Relaxed crystal structures

Ca7La16Sn8GeO48 (R3), relaxed in HSE06:
{"group": "R3", "cell": {"a": 11.839, "c": 28.367}, "sites": [["Ge", "3a", 0, 0, 0.0034], ["Ca", "3a", 0, 0, 0.5017], ["Ca", "9b", 0.499, 0.0033, -0.0018], ["Ca", "9b", 0.504, -0.0021, 0.4996], ["Sn", "3a", 0, 0, 0.2477], ["Sn", "3a", 0, 0, 0.7508], ["Sn", "9b", 0.4935, -0.0059, 0.25], ["Sn", "9b", 0.4958, -0.0014, 0.749], ["La", "3a", 0, 0, 0.1286], ["La", "3a", 0, 0, 0.361], ["La", "3a", 0, 0, 0.6349], ["La", "3a", 0, 0, 0.8688], ["La", "9b", 0.4905, -0.0035, 0.1263], ["La", "9b", 0.5091, 0.0069, 0.3735], ["La", "9b", 0.5089, -0.0023, 0.6243], ["La", "9b", 0.494, 0.0056, 0.8696], ["O", "9b", 0.2311, 0.0406, 0.969], ["O", "9b", 0.6927, 0.0572, 0.9638], ["O", "9b", 0.1834, 0.5376, 0.9581], ["O", "9b", 0.6477, 0.5069, 0.9406], ["O", "9b", 0.1856, 0.0503, 0.4608], ["O", "9b", 0.6646, 0.0293, 0.4464], ["O", "9b", 0.1857, 0.5406, 0.4612], ["O", "9b", 0.6869, 0.5395, 0.4617], ["O", "9b", 0.8413, 0.9558, 0.0413], ["O", "9b", 0.3446, 0.9778, 0.0535], ["O", "9b", 0.8156, 0.4608, 0.0407], ["O", "9b", 0.2992, 0.4498, 0.0335], ["O", "9b", 0.7956, 0.9554, 0.5322], ["O", "9b", 0.3165, 0.9495, 0.5374], ["O", "9b", 0.8209, 0.4674, 0.5415], ["O", "9b", 0.3373, 0.4768, 0.5553]]}

Ca6La14Sn7GeO42 (R3), relaxed in HSE06:
{"group": "R3", "cell": {"a": 15.745, "c": 14.17}, "sites": [["Ge", "3a", 0, 0, 0.0093], ["Ca", "9b", 0.288, 0.8587, -0.0007], ["Ca", "9b", 0.7166, 0.1447, 0.0005], ["Sn", "3a", 0, 0, 0.4999], ["Sn", "9b", 0.2848, 0.8602, 0.5], ["Sn", "9b", 0.7144, 0.1443, 0.5002], ["La", "3a", 0, 0, 0.2614], ["La", "9b", 0.2827, 0.8531, 0.2663], ["La", "9b", 0.7142, 0.1427, 0.2644], ["La", "3a", 0, 0, 0.7363], ["La", "9b", 0.2877, 0.8572, 0.7333], ["La", "9b", 0.7104, 0.14, 0.7334], ["O", "9b", 0.1285, 0.9773, 0.9257], ["O", "9b", 0.4041, 0.8381, 0.9219], ["O", "9b", 0.6793, 0.6861, 0.9129], ["O", "9b", 0.9732, 0.556, 0.9179], ["O", "9b", 0.2571, 0.4092, 0.9165], ["O", "9b", 0.5457, 0.2674, 0.9207], ["O", "9b", 0.8323, 0.1246, 0.9218], ["O", "9b", 0.8952, 0.0172, 0.0859], ["O", "9b", 0.6012, 0.1634, 0.0868], ["O", "9b", 0.3067, 0.2987, 0.0771], ["O", "9b", 0.0271, 0.4533, 0.0783], ["O", "9b", 0.7374, 0.5909, 0.0776], ["O", "9b", 0.4562, 0.7338, 0.0816], ["O", "9b", 0.1693, 0.8755, 0.081]]}

Ca7La16BeSn8O48 (P1), relaxed in HSE06:
{"group": "P1", "cell": {"a": 11.756, "b": 10.153, "c": 10.172, "alpha": 99.44, "beta": 73.16, "gamma": 88.25}, "sites": [["Be", "1a", 0.0774, 0.0431, 0.0429], ["Ca", "1a", 0.4975, -0.0017, 0], ["Ca", "1a", 0.2453, 0.509, 0.0091], ["Ca", "1a", 0.7562, 0.4977, -0.0105], ["Ca", "1a", 0.1256, 0.2589, 0.5147], ["Ca", "1a", 0.6267, 0.2418, 0.486], ["Ca", "1a", 0.3731, 0.7497, 0.5016], ["Ca", "1a", 0.8708, 0.7526, 0.4989], ["Sn", "1a", 0.8089, 0.1281, 0.7453], ["Sn", "1a", 0.3074, 0.1314, 0.7586], ["Sn", "1a", 0.0629, 0.6173, 0.7446], ["Sn", "1a", 0.5669, 0.6324, 0.7511], ["Sn", "1a", 0.9416, 0.375, 0.2507], ["Sn", "1a", 0.4461, 0.3794, 0.2511], ["Sn", "1a", 0.1853, 0.8797, 0.2498], ["Sn", "1a", 0.6822, 0.8734, 0.2541], ["La", "1a", 0.9202, 0.0634, 0.3939], ["La", "1a", 0.3978, 0.0359, 0.3644], ["La", "1a", 0.1589, 0.5763, 0.4013], ["La", "1a", 0.6548, 0.5426, 0.3577], ["La", "1a", 0.0325, 0.3082, 0.9108], ["La", "1a", 0.5267, 0.2899, 0.8529], ["La", "1a", 0.285, 0.8082, 0.8764], ["La", "1a", 0.7851, 0.82, 0.8955], ["La", "1a", 0.0822, 0.9649, 0.6749], ["La", "1a", 0.5786, 0.9377, 0.6084], ["La", "1a", 0.3493, 0.4612, 0.6414], ["La", "1a", 0.8351, 0.4466, 0.6146], ["La", "1a", 0.2369, 0.2267, 0.1542], ["La", "1a", 0.7244, 0.183, 0.089], ["La", "1a", 0.4566, 0.6863, 0.1129], ["La", "1a", 0.9682, 0.7217, 0.127], ["O", "1a", 0.1703, 0.0161, 0.8906], ["O", "1a", 0.6934, 0.0249, 0.8843], ["O", "1a", 0.4501, 0.5107, 0.871], ["O", "1a", 0.9514, 0.4883, 0.8418], ["O", "1a", 0.3247, 0.252, 0.3545], ["O", "1a", 0.83, 0.2622, 0.3749], ["O", "1a", 0.5761, 0.7633, 0.3901], ["O", "1a", 0.0592, 0.7554, 0.3317], ["O", "1a", 0.9237, 0.1218, 0.864], ["O", "1a", 0.4364, 0.055, 0.8254], ["O", "1a", 0.1933, 0.5965, 0.8416], ["O", "1a", 0.7013, 0.6024, 0.8359], ["O", "1a", 0.0706, 0.3632, 0.3508], ["O", "1a", 0.587, 0.3139, 0.3069], ["O", "1a", 0.3131, 0.8071, 0.3267], ["O", "1a", 0.8182, 0.8695, 0.3458], ["O", "1a", 0.9822, 0.7821, 0.8883], ["O", "1a", 0.4841, 0.7862, 0.9106], ["O", "1a", 0.2599, 0.2862, 0.9249], ["O", "1a", 0.7213, 0.3001, 0.8729], ["O", "1a", 0.1228, 0.0337, 0.4164], ["O", "1a", 0.5902, 0.0346, 0.3992], ["O", "1a", 0.3989, 0.5273, 0.4228], ["O", "1a", 0.8485, 0.5407, 0.3855], ["O", "1a", 0.7829, 0.9739, 0.1112], ["O", "1a", 0.3059, 1.0052, 0.1537], ["O", "1a", 0.0464, 0.4869, 0.1161], ["O", "1a", 0.5655, 0.505, 0.15], ["O", "1a", 0.922, 0.2307, 0.6066], ["O", "1a", 0.4316, 0.2483, 0.6518], ["O", "1a", 0.1726, 0.745, 0.6256], ["O", "1a", 0.6784, 0.7532, 0.6392], ["O", "1a", 0.0646, 0.9384, 0.1441], ["O", "1a", 0.548, 0.8907, 0.1611], ["O", "1a", 0.3081, 0.4587, 0.1903], ["O", "1a", 0.8336, 0.3706, 0.1219], ["O", "1a", 0.1686, 0.1838, 0.6932], ["O", "1a", 0.6854, 0.1329, 0.6382], ["O", "1a", 0.4287, 0.6819, 0.6754], ["O", "1a", 0.9573, 0.6257, 0.6139], ["O", "1a", 0.038, 0.1925, 0.1163], ["O", "1a", 0.4837, 0.2279, 0.0791], ["O", "1a", 0.2538, 0.7282, 0.0829], ["O", "1a", 0.7701, 0.7016, 0.1168], ["O", "1a", 0.1641, 0.4659, 0.5927], ["O", "1a", 0.6262, 0.4653, 0.5939], ["O", "1a", 0.3523, 0.9714, 0.5964], ["O", "1a", 0.898, 0.9533, 0.6223]]}

Ca6La14BeSn7O42 (P1), relaxed in HSE06:
{"group": "P1", "cell": {"a": 10.252, "b": 10.092, "c": 10.115, "alpha": 98.04, "beta": 100.19, "gamma": 100.62}, "sites": [["Be", "1a", 0.0864, 0.9505, 0.0258], ["Ca", "1a", 0.2811, 0.5719, 0.1388], ["Ca", "1a", 0.5724, 0.1443, 0.284], ["Ca", "1a", 0.8606, 0.7107, 0.4364], ["Ca", "1a", 0.1331, 0.286, 0.5623], ["Ca", "1a", 0.436, 0.8563, 0.7161], ["Ca", "1a", 0.7057, 0.4302, 0.8555], ["Sn", "1a", 0.5, 0.5004, 0.5008], ["Sn", "1a", 0.7831, 0.073, 0.6377], ["Sn", "1a", 0.076, 0.6453, 0.7868], ["Sn", "1a", 0.3575, 0.2104, 0.9297], ["Sn", "1a", 0.6455, 0.7831, 0.0716], ["Sn", "1a", 0.9284, 0.3634, 0.223], ["Sn", "1a", 0.2132, 0.9212, 0.3443], ["La", "1a", 0.2259, 0.2297, 0.2365], ["La", "1a", 0.5562, 0.8194, 0.4154], ["La", "1a", 0.791, 0.3871, 0.5396], ["La", "1a", 0.1241, 0.9742, 0.7074], ["La", "1a", 0.3605, 0.5218, 0.8164], ["La", "1a", 0.716, 0.1045, 0.9885], ["La", "1a", 0.9498, 0.6763, 0.116], ["La", "1a", 0.7896, 0.7776, 0.7647], ["La", "1a", 0.4404, 0.1766, 0.5792], ["La", "1a", 0.1929, 0.6147, 0.4544], ["La", "1a", 0.9076, 0.0367, 0.311], ["La", "1a", 0.5886, 0.4656, 0.1561], ["La", "1a", 0.3642, 0.8977, 0.038], ["La", "1a", 0.0118, 0.3097, 0.8691], ["O", "1a", 0.024, 0.7995, 0.9438], ["O", "1a", 0.3249, 0.3481, 0.0855], ["O", "1a", 0.5746, 0.91, 0.2152], ["O", "1a", 0.8988, 0.4907, 0.3867], ["O", "1a", 0.1572, 0.0553, 0.4926], ["O", "1a", 0.4246, 0.6233, 0.6379], ["O", "1a", 0.7589, 0.2133, 0.8027], ["O", "1a", 0.924, 0.0154, 0.7775], ["O", "1a", 0.0482, 0.2657, 0.3428], ["O", "1a", 0.1613, 0.5417, 0.9241], ["O", "1a", 0.3354, 0.8517, 0.492], ["O", "1a", 0.496, 0.1425, 0.058], ["O", "1a", 0.5892, 0.3988, 0.6396], ["O", "1a", 0.7334, 0.6923, 0.223], ["O", "1a", 0.8136, 0.9311, 0.0866], ["O", "1a", 0.3629, 0.0811, 0.3321], ["O", "1a", 0.9265, 0.2289, 0.6087], ["O", "1a", 0.4996, 0.3701, 0.9064], ["O", "1a", 0.0913, 0.5143, 0.22], ["O", "1a", 0.6779, 0.6473, 0.5333], ["O", "1a", 0.251, 0.7872, 0.8069], ["O", "1a", 0.9693, 0.2369, 0.0627], ["O", "1a", 0.7235, 0.6615, 0.9369], ["O", "1a", 0.3742, 0.0719, 0.766], ["O", "1a", 0.1399, 0.5172, 0.6422], ["O", "1a", 0.8105, 0.9336, 0.4768], ["O", "1a", 0.5747, 0.3779, 0.3563], ["O", "1a", 0.2583, 0.792, 0.1939], ["O", "1a", 0.0916, 0.989, 0.1847], ["O", "1a", 0.9831, 0.7493, 0.6536], ["O", "1a", 0.8018, 0.4398, 0.084], ["O", "1a", 0.64, 0.1373, 0.5077], ["O", "1a", 0.5556, 0.8799, 0.9286], ["O", "1a", 0.4097, 0.5922, 0.3522], ["O", "1a", 0.2129, 0.2642, 0.788], ["O", "1a", 0.2008, 0.0494, 0.9738], ["O", "1a", 0.6391, 0.9168, 0.6632], ["O", "1a", 0.0471, 0.7768, 0.3494], ["O", "1a", 0.4664, 0.6401, 0.0436], ["O", "1a", 0.8967, 0.5112, 0.7745], ["O", "1a", 0.3288, 0.3469, 0.4811], ["O", "1a", 0.7769, 0.2008, 0.2324]]}

Ca6La14BeSn7O42 (R3), relaxed in HSE06:
{"group": "R3", "cell": {"a": 15.552, "c": 14.35}, "sites": [["Be", "3a", 0, 0, 0.0701], ["Ca", "9b", 0.289, 0.8615, -0.0004], ["Ca", "9b", 0.7136, 0.1419, 0.0033], ["Sn", "3a", 0, 0, 0.502], ["Sn", "9b", 0.2848, 0.8586, 0.5004], ["Sn", "9b", 0.7158, 0.1469, 0.5016], ["La", "3a", 0, 0, 0.2738], ["La", "9b", 0.286, 0.8526, 0.2713], ["La", "9b", 0.7209, 0.1471, 0.2663], ["La", "3a", 0, 0, 0.8008], ["La", "9b", 0.2813, 0.8458, 0.7335], ["La", "9b", 0.7102, 0.1447, 0.759], ["O", "9b", 0.1151, 0.9844, 0.9155], ["O", "9b", 0.4093, 0.8428, 0.9285], ["O", "9b", 0.6894, 0.6911, 0.9217], ["O", "9b", 0.9626, 0.5518, 0.9023], ["O", "9b", 0.2456, 0.4081, 0.8982], ["O", "9b", 0.5319, 0.2669, 0.9011], ["O", "9b", 0.8261, 0.1187, 0.9161], ["O", "9b", 0.9035, 0.0088, 0.0883], ["O", "9b", 0.5993, 0.1657, 0.0816], ["O", "9b", 0.3001, 0.2976, 0.0714], ["O", "9b", 0.0254, 0.4513, 0.0801], ["O", "9b", 0.7422, 0.5928, 0.0821], ["O", "9b", 0.4556, 0.7302, 0.0788], ["O", "9b", 0.1692, 0.8828, 0.0778]]}

Ca6La14BeSn7O42 (R3), relaxed in r2SCAN:
{"group": "R3", "cell": {"a": 15.578, "c": 14.281}, "sites": [["Be", "3a", 0, 0, 0.0669], ["Ca", "9b", 0.2881, 0.861, 0], ["Ca", "9b", 0.7138, 0.1419, 0.0022], ["Sn", "3a", 0, 0, 0.5024], ["Sn", "9b", 0.2849, 0.8582, 0.5003], ["Sn", "9b", 0.7156, 0.1472, 0.501], ["La", "3a", 0, 0, 0.2719], ["La", "9b", 0.2857, 0.8533, 0.2676], ["La", "9b", 0.7204, 0.148, 0.2632], ["La", "3a", 0, 0, 0.7959], ["La", "9b", 0.2812, 0.8461, 0.7358], ["La", "9b", 0.7114, 0.1441, 0.7559], ["O", "9b", 0.1143, 0.9857, 0.916], ["O", "9b", 0.4083, 0.8429, 0.9285], ["O", "9b", 0.6895, 0.6925, 0.9221], ["O", "9b", 0.9648, 0.5535, 0.9048], ["O", "9b", 0.2458, 0.4093, 0.8991], ["O", "9b", 0.5323, 0.2669, 0.9024], ["O", "9b", 0.8254, 0.1192, 0.9151], ["O", "9b", 0.9031, 0.0077, 0.0877], ["O", "9b", 0.5995, 0.1642, 0.0811], ["O", "9b", 0.3, 0.2964, 0.0712], ["O", "9b", 0.0264, 0.4499, 0.0808], ["O", "9b", 0.7436, 0.5922, 0.0836], ["O", "9b", 0.4563, 0.731, 0.0796], ["O", "9b", 0.1705, 0.8825, 0.0792]]}

Ca7La16ZnSn8O48 (P-1), relaxed in HSE06:
{"group": "P-1", "cell": {"a": 10.143, "b": 10.195, "c": 11.673, "alpha": 106.29, "beta": 91.45, "gamma": 100.07}, "sites": [["Ca", "1a", 0, 0, 0], ["Ca", "2i", 0.2442, 0.4951, 0.3751], ["Ca", "2i", 0.2557, 0.5109, 0.8796], ["Ca", "2i", 0.4912, 0.9885, 0.2492], ["La", "2i", 0.0457, 0.366, 0.0873], ["La", "2i", 0.0562, 0.3729, 0.5845], ["La", "2i", 0.1787, 0.0996, 0.2966], ["La", "2i", 0.2072, 0.1445, 0.7756], ["La", "2i", 0.2885, 0.8652, 0.4764], ["La", "2i", 0.3075, 0.8975, 0.9612], ["La", "2i", 0.4395, 0.5964, 0.165], ["La", "2i", 0.4658, 0.6492, 0.6505], ["Zn", "1b", 0, 0, 0.5], ["Sn", "2i", 0.122, 0.7534, 0.6911], ["Sn", "2i", 0.128, 0.749, 0.1903], ["Sn", "2i", 0.3721, 0.2512, 0.5652], ["Sn", "2i", 0.3734, 0.2492, 0.0639], ["O", "2i", 0.0044, 0.151, 0.1909], ["O", "2i", 0.0114, 0.8789, 0.3068], ["O", "2i", 0.0265, 0.4133, 0.3845], ["O", "2i", 0.04, 0.397, 0.8879], ["O", "2i", 0.0571, 0.838, 0.5595], ["O", "2i", 0.107, 0.8526, 0.0647], ["O", "2i", 0.1539, 0.6623, 0.3263], ["O", "2i", 0.169, 0.6752, 0.8265], ["O", "2i", 0.2053, 0.1151, 0.974], ["O", "2i", 0.2105, 0.081, 0.514], ["O", "2i", 0.2452, 0.6321, 0.0797], ["O", "2i", 0.2481, 0.6514, 0.5717], ["O", "2i", 0.2495, 0.3523, 0.6875], ["O", "2i", 0.2618, 0.3839, 0.1731], ["O", "2i", 0.2823, 0.9174, 0.7499], ["O", "2i", 0.2847, 0.8995, 0.2809], ["O", "2i", 0.3004, 0.3177, 0.4318], ["O", "2i", 0.3672, 0.3617, 0.9418], ["O", "2i", 0.3835, 0.1439, 0.191], ["O", "2i", 0.4333, 0.1831, 0.7006], ["O", "2i", 0.4609, 0.6143, 0.845], ["O", "2i", 0.4719, 0.578, 0.3855], ["O", "2i", 0.4845, 0.1164, 0.9545], ["O", "2i", 0.4937, 0.1465, 0.4442]]}

LiCa7La16Sn8O48 (P-1), relaxed in HSE06:
{"group": "P-1", "cell": {"a": 10.025, "b": 10.248, "c": 11.811, "alpha": 72.45, "beta": 89.12, "gamma": 80.37}, "sites": [["Li", "1a", 0, 0, 0], ["Ca", "1b", 0, 0, 0.5], ["Ca", "2i", 0.2463, 0.5029, 0.8781], ["Ca", "2i", 0.2497, 0.4937, 0.379], ["Ca", "2i", 0.4928, 0.9934, 0.7486], ["La", "2i", 0.0637, 0.6631, 0.0714], ["La", "2i", 0.0846, 0.6042, 0.605], ["La", "2i", 0.1576, 0.9064, 0.778], ["La", "2i", 0.1896, 0.8487, 0.3019], ["La", "2i", 0.3165, 0.1315, 0.4538], ["La", "2i", 0.321, 0.1089, 0.9769], ["La", "2i", 0.4202, 0.3916, 0.153], ["La", "2i", 0.434, 0.3547, 0.6791], ["Sn", "2i", 0.1212, 0.253, 0.6882], ["Sn", "2i", 0.1252, 0.2515, 0.1912], ["Sn", "2i", 0.3754, 0.7471, 0.5697], ["Sn", "2i", 0.3752, 0.755, 0.058], ["O", "2i", 0.0168, 0.1259, 0.8133], ["O", "2i", 0.0608, 0.642, 0.3953], ["O", "2i", 0.0789, 0.6871, 0.84], ["O", "2i", 0.0829, 0.0698, 0.313], ["O", "2i", 0.1065, 0.3903, 0.7908], ["O", "2i", 0.1123, 0.1621, 0.0557], ["O", "2i", 0.1339, 0.3321, 0.332], ["O", "2i", 0.1365, 0.1128, 0.5896], ["O", "2i", 0.1737, 0.8195, 0.5229], ["O", "2i", 0.1766, 0.4278, 0.0706], ["O", "2i", 0.1854, 0.8609, 0.9896], ["O", "2i", 0.2264, 0.385, 0.5717], ["O", "2i", 0.2916, 0.6132, 0.189], ["O", "2i", 0.3076, 0.1512, 0.7662], ["O", "2i", 0.3204, 0.5742, 0.6887], ["O", "2i", 0.3281, 0.1794, 0.2247], ["O", "2i", 0.3639, 0.8574, 0.6904], ["O", "2i", 0.3709, 0.6508, 0.4344], ["O", "2i", 0.3763, 0.8711, 0.1785], ["O", "2i", 0.384, 0.6168, 0.9608], ["O", "2i", 0.4246, 0.3277, 0.8891], ["O", "2i", 0.4278, 0.3318, 0.3738], ["O", "2i", 0.4449, 0.9082, 0.4417], ["O", "2i", 0.4549, 0.907, 0.9404]]}

Ca7La16BeSn8O48 (R3), relaxed in HSE06:
{"group": "R3", "cell": {"a": 11.747, "c": 28.613}, "sites": [["Be", "3a", 0, 0, 0.0345], ["Ca", "3a", 0, 0, 0.5021], ["Ca", "9b", 0.4999, 0.0016, 0.0013], ["Ca", "9b", 0.4979, -0.0033, 0.497], ["Sn", "3a", 0, 0, 0.2525], ["Sn", "3a", 0, 0, 0.7503], ["Sn", "9b", 0.5004, -0.0035, 0.2481], ["Sn", "9b", 0.4943, -0.0041, 0.7493], ["La", "3a", 0, 0, 0.139], ["La", "3a", 0, 0, 0.3806], ["La", "3a", 0, 0, 0.6365], ["La", "3a", 0, 0, 0.8688], ["La", "9b", 0.495, -0.0065, 0.1278], ["La", "9b", 0.518, 0.0193, 0.3677], ["La", "9b", 0.499, -0.0085, 0.6237], ["La", "9b", 0.4884, -0.0078, 0.8789], ["O", "9b", 0.2028, 0.0462, 0.9622], ["O", "9b", 0.6809, 0.0467, 0.9589], ["O", "9b", 0.168, 0.5304, 0.9533], ["O", "9b", 0.6603, 0.5215, 0.9466], ["O", "9b", 0.1629, 0.0382, 0.449], ["O", "9b", 0.6597, 0.0274, 0.4437], ["O", "9b", 0.1913, 0.5353, 0.4617], ["O", "9b", 0.7022, 0.5508, 0.4676], ["O", "9b", 0.8489, 0.9488, 0.0435], ["O", "9b", 0.3366, 0.9838, 0.0504], ["O", "9b", 0.8116, 0.4672, 0.0394], ["O", "9b", 0.2947, 0.4451, 0.0322], ["O", "9b", 0.8031, 0.9647, 0.5327], ["O", "9b", 0.3116, 0.9504, 0.5372], ["O", "9b", 0.8215, 0.4574, 0.5418], ["O", "9b", 0.3399, 0.473, 0.5499]]}

Ca7La16BeSn8O48 (P1), relaxed in HSE06:
{"group": "P1", "cell": {"a": 11.968, "b": 11.706, "c": 11.708, "alpha": 58.39, "beta": 59.4, "gamma": 59.38}, "sites": [["Be", "1a", 0.1, 0.9675, 0.9772], ["Ca", "1a", 0.498, 0.0038, -0.0016], ["Ca", "1a", 0.0032, 0.4985, 0.0005], ["Ca", "1a", 0.0006, 0.0007, 0.5022], ["Ca", "1a", 0.5021, 0.4931, 0.005], ["Ca", "1a", 0.4981, 0.0051, 0.4913], ["Ca", "1a", 0.0001, 0.4932, 0.5006], ["Ca", "1a", 0.4968, 0.4992, 0.5042], ["Sn", "1a", 0.2499, 0.2485, 0.2521], ["Sn", "1a", 0.7465, 0.2523, 0.253], ["Sn", "1a", 0.2487, 0.75, 0.2456], ["Sn", "1a", 0.2518, 0.2447, 0.7566], ["Sn", "1a", 0.7466, 0.7451, 0.2545], ["Sn", "1a", 0.7441, 0.2519, 0.7508], ["Sn", "1a", 0.2483, 0.758, 0.7496], ["Sn", "1a", 0.7597, 0.745, 0.7466], ["La", "1a", 0.1486, 0.1142, 0.1381], ["La", "1a", 0.6776, 0.1026, 0.1196], ["La", "1a", 0.0946, 0.6291, 0.1263], ["La", "1a", 0.0862, 0.1124, 0.6581], ["La", "1a", 0.6011, 0.6158, 0.1321], ["La", "1a", 0.6047, 0.1093, 0.6304], ["La", "1a", 0.1521, 0.6146, 0.6214], ["La", "1a", 0.656, 0.6172, 0.6324], ["La", "1a", 0.8429, 0.8859, 0.8736], ["La", "1a", 0.377, 0.8696, 0.857], ["La", "1a", 0.902, 0.3746, 0.8744], ["La", "1a", 0.9015, 0.887, 0.3566], ["La", "1a", 0.3955, 0.3886, 0.8722], ["La", "1a", 0.4002, 0.8848, 0.3638], ["La", "1a", 0.8487, 0.3819, 0.367], ["La", "1a", 0.3443, 0.3833, 0.3692], ["O", "1a", 0.1507, 0.8369, 0.9312], ["O", "1a", 0.6554, 0.8078, 0.922], ["O", "1a", 0.1095, 0.3042, 0.9299], ["O", "1a", 0.106, 0.8161, 0.4149], ["O", "1a", 0.6019, 0.3087, 0.928], ["O", "1a", 0.6017, 0.8061, 0.4287], ["O", "1a", 0.1617, 0.2949, 0.4353], ["O", "1a", 0.6564, 0.3077, 0.4307], ["O", "1a", 0.8577, 0.0785, 0.8738], ["O", "1a", 0.9347, 0.6213, 0.8044], ["O", "1a", 0.9254, 0.1279, 0.3086], ["O", "1a", 0.3824, 0.0711, 0.8577], ["O", "1a", 0.8628, 0.5715, 0.3765], ["O", "1a", 0.4242, 0.6421, 0.8087], ["O", "1a", 0.4332, 0.1215, 0.2955], ["O", "1a", 0.3578, 0.5776, 0.3771], ["O", "1a", 0.858, 0.864, 0.1995], ["O", "1a", 0.8187, 0.9204, 0.6387], ["O", "1a", 0.3548, 0.8763, 0.1885], ["O", "1a", 0.8137, 0.4255, 0.1362], ["O", "1a", 0.3107, 0.9304, 0.6355], ["O", "1a", 0.8605, 0.3686, 0.6985], ["O", "1a", 0.308, 0.427, 0.1398], ["O", "1a", 0.3475, 0.3825, 0.6994], ["O", "1a", 0.8355, 0.197, 0.0794], ["O", "1a", 0.3356, 0.1971, 0.0695], ["O", "1a", 0.8901, 0.6862, 0.0789], ["O", "1a", 0.8908, 0.193, 0.5759], ["O", "1a", 0.3937, 0.6875, 0.0762], ["O", "1a", 0.3887, 0.1896, 0.5787], ["O", "1a", 0.8509, 0.6888, 0.5702], ["O", "1a", 0.3308, 0.6953, 0.5793], ["O", "1a", 0.1246, 0.9259, 0.1171], ["O", "1a", 0.0715, 0.3721, 0.1976], ["O", "1a", 0.0685, 0.8837, 0.7015], ["O", "1a", 0.6324, 0.9171, 0.129], ["O", "1a", 0.1265, 0.4102, 0.6415], ["O", "1a", 0.568, 0.3829, 0.2], ["O", "1a", 0.5864, 0.8698, 0.6794], ["O", "1a", 0.6209, 0.4291, 0.6397], ["O", "1a", 0.1356, 0.1025, 0.8418], ["O", "1a", 0.1889, 0.0726, 0.3575], ["O", "1a", 0.6364, 0.128, 0.8033], ["O", "1a", 0.1829, 0.5877, 0.8858], ["O", "1a", 0.686, 0.0763, 0.3684], ["O", "1a", 0.1371, 0.6267, 0.3071], ["O", "1a", 0.6882, 0.5754, 0.8646], ["O", "1a", 0.6332, 0.6264, 0.3091]]}

Ca7La16BeSn8O48 (P1), relaxed in r2SCAN:
{"group": "P1", "cell": {"a": 11.73, "b": 11.735, "c": 11.585, "alpha": 60.83, "beta": 60.52, "gamma": 60.57}, "sites": [["Be", "1a", 0.1099, 0.9417, 0.9814], ["Ca", "1a", 0.4956, 0.0017, 0.0085], ["Ca", "1a", 0.9913, 0.5032, 0.0062], ["Ca", "1a", 0.9909, 0.0056, 0.505], ["Ca", "1a", 0.5052, 0.4965, 0.9963], ["Ca", "1a", 0.5079, 0.0018, 0.4864], ["Ca", "1a", 0.0085, 0.4962, 0.4961], ["Ca", "1a", 0.4954, 0.5, 0.5153], ["Sn", "1a", 0.2524, 0.2491, 0.2492], ["Sn", "1a", 0.7477, 0.2531, 0.2533], ["Sn", "1a", 0.2491, 0.7495, 0.2469], ["Sn", "1a", 0.249, 0.2447, 0.7539], ["Sn", "1a", 0.7473, 0.7453, 0.2508], ["Sn", "1a", 0.7455, 0.2554, 0.7496], ["Sn", "1a", 0.2536, 0.7578, 0.7503], ["Sn", "1a", 0.7602, 0.7471, 0.7484], ["La", "1a", 0.1213, 0.1099, 0.1207], ["La", "1a", 0.6577, 0.1359, 0.1125], ["La", "1a", 0.1207, 0.6117, 0.1248], ["La", "1a", 0.1371, 0.1317, 0.6243], ["La", "1a", 0.6051, 0.6382, 0.14], ["La", "1a", 0.629, 0.1089, 0.6195], ["La", "1a", 0.1292, 0.6503, 0.6297], ["La", "1a", 0.6444, 0.618, 0.6306], ["La", "1a", 0.8813, 0.9031, 0.8825], ["La", "1a", 0.4098, 0.8565, 0.8644], ["La", "1a", 0.878, 0.376, 0.8858], ["La", "1a", 0.887, 0.8606, 0.3492], ["La", "1a", 0.3528, 0.3637, 0.8871], ["La", "1a", 0.3749, 0.892, 0.3749], ["La", "1a", 0.8618, 0.3664, 0.3814], ["La", "1a", 0.372, 0.3865, 0.3848], ["O", "1a", 0.1287, 0.8356, 0.9227], ["O", "1a", 0.616, 0.8177, 0.9211], ["O", "1a", 0.1262, 0.313, 0.9244], ["O", "1a", 0.0995, 0.8257, 0.4118], ["O", "1a", 0.6892, 0.3299, 0.9036], ["O", "1a", 0.6216, 0.8062, 0.4268], ["O", "1a", 0.189, 0.3217, 0.4064], ["O", "1a", 0.6213, 0.3203, 0.4245], ["O", "1a", 0.9257, 0.1163, 0.7964], ["O", "1a", 0.9286, 0.608, 0.8135], ["O", "1a", 0.9211, 0.1643, 0.3129], ["O", "1a", 0.4186, 0.1389, 0.8189], ["O", "1a", 0.9143, 0.6438, 0.3202], ["O", "1a", 0.421, 0.6654, 0.8143], ["O", "1a", 0.4379, 0.1063, 0.2906], ["O", "1a", 0.3965, 0.6144, 0.3444], ["O", "1a", 0.8129, 0.9153, 0.1489], ["O", "1a", 0.8254, 0.9084, 0.6668], ["O", "1a", 0.3191, 0.9086, 0.1647], ["O", "1a", 0.8014, 0.4319, 0.1265], ["O", "1a", 0.3218, 0.925, 0.6249], ["O", "1a", 0.8367, 0.4057, 0.5944], ["O", "1a", 0.3348, 0.4057, 0.0929], ["O", "1a", 0.3034, 0.4232, 0.6428], ["O", "1a", 0.8674, 0.1793, 0.0878], ["O", "1a", 0.3089, 0.1753, 0.0948], ["O", "1a", 0.8813, 0.692, 0.0717], ["O", "1a", 0.8074, 0.1794, 0.5948], ["O", "1a", 0.3971, 0.6776, 0.08], ["O", "1a", 0.3709, 0.1767, 0.584], ["O", "1a", 0.8595, 0.6842, 0.572], ["O", "1a", 0.3484, 0.6927, 0.5787], ["O", "1a", 0.099, 0.8826, 0.1402], ["O", "1a", 0.07, 0.395, 0.1984], ["O", "1a", 0.0823, 0.8573, 0.6865], ["O", "1a", 0.5807, 0.839, 0.1843], ["O", "1a", 0.0817, 0.3352, 0.6887], ["O", "1a", 0.5729, 0.3456, 0.193], ["O", "1a", 0.5968, 0.8807, 0.665], ["O", "1a", 0.5616, 0.3966, 0.7107], ["O", "1a", 0.1855, 0.0555, 0.8842], ["O", "1a", 0.1639, 0.0964, 0.4028], ["O", "1a", 0.6594, 0.1016, 0.9084], ["O", "1a", 0.1822, 0.5875, 0.8731], ["O", "1a", 0.6995, 0.0703, 0.3752], ["O", "1a", 0.1754, 0.5937, 0.3245], ["O", "1a", 0.6801, 0.5909, 0.8439], ["O", "1a", 0.6826, 0.574, 0.3537]]}
